Relaxed crystal structures

PbSe (Cmcm), relaxed in vdW-DF3-opt2:
{"group": "Cmcm", "cell": {"a": 4.274, "b": 11.957, "c": 4.467}, "sites": [["Pb", "4c", 0, 0.1286, 0.25], ["Se", "4c", 0, 0.3663, 0.25]]}

Pb3Bi2Se6 (R-3m), relaxed in vdW-DF3-opt2:
{"group": "R-3m", "cell": {"a": 4.263, "c": 60.752}, "sites": [["Pb", "3a", 0, 0, 0], ["Pb", "6c", 0, 0, 0.2731], ["Bi", "6c", 0, 0, 0.4546], ["Se", "6c", 0, 0, 0.09], ["Se", "6c", 0, 0, 0.1871], ["Se", "6c", 0, 0, 0.3633]]}

TlPbSe2 (Pmmn), relaxed in vdW-DF3-opt2:
{"group": "Pmmn", "origin": 2, "cell": {"a": 4.336, "b": 6.029, "c": 8.69}, "sites": [["Tl", "2a", 0.25, 0.25, 0.1263], ["Pb", "2a", 0.25, 0.25, 0.6262], ["Se", "2b", 0.25, 0.75, 0.1256], ["Se", "2b", 0.25, 0.75, 0.6201]]}

PbPtSe (P213), relaxed in vdW-DF3-opt2:
{"group": "P2_13", "cell": {"a": 6.448}, "sites": [["Pb", "4a", 0.3688, 0.3688, 0.3688], ["Pt", "4a", 0.0158, 0.0158, 0.0158], ["Se", "4a", 0.6237, 0.6237, 0.6237]]}

PtSnSe (P213), relaxed in vdW-DF3-opt2:
{"group": "P2_13", "cell": {"a": 6.327}, "sites": [["Sn", "4a", 0.3766, 0.3766, 0.3766], ["Pt", "4a", 0.0041, 0.0041, 0.0041], ["Se", "4a", 0.6223, 0.6223, 0.6223]]}

PbPtSe (Pca21), relaxed in vdW-DF3-opt2:
{"group": "Pca2_1", "cell": {"a": 6.464, "b": 6.413, "c": 6.459}, "sites": [["Pt", "4a", 0.9857, 0.2696, 0.013], ["Pb", "4a", 0.6305, 0.8718, 0.638], ["Se", "4a", 0.3754, 0.624, 0.3819]]}

Pb3CdSe4 (R-3m), relaxed in vdW-DF3-opt2:
{"group": "R-3m", "cell": {"a": 4.266, "c": 41.896}, "sites": [["Pb", "3a", 0, 0, 0], ["Pb", "6c", 0, 0, 0.2466], ["Cd", "3b", 0, 0, 0.5], ["Se", "6c", 0, 0, 0.131], ["Se", "6c", 0, 0, 0.3768]]}

PbSnTeSe (R3m), relaxed in vdW-DF3-opt2:
{"group": "R3m", "cell": {"a": 4.426, "c": 21.684}, "sites": [["Pb", "3a", 0, 0, 0], ["Sn", "3a", 0, 0, 0.4889], ["Te", "3a", 0, 0, 0.242], ["Se", "3a", 0, 0, 0.7472]]}

Pb3CdSe4 (Pm-3m), relaxed in vdW-DF3-opt2:
{"group": "Pm-3m", "cell": {"a": 6.055}, "sites": [["Cd", "1a", 0, 0, 0], ["Pb", "3c", 0, 0.5, 0.5], ["Se", "1b", 0.5, 0.5, 0.5], ["Se", "3d", 0.5, 0, 0]]}
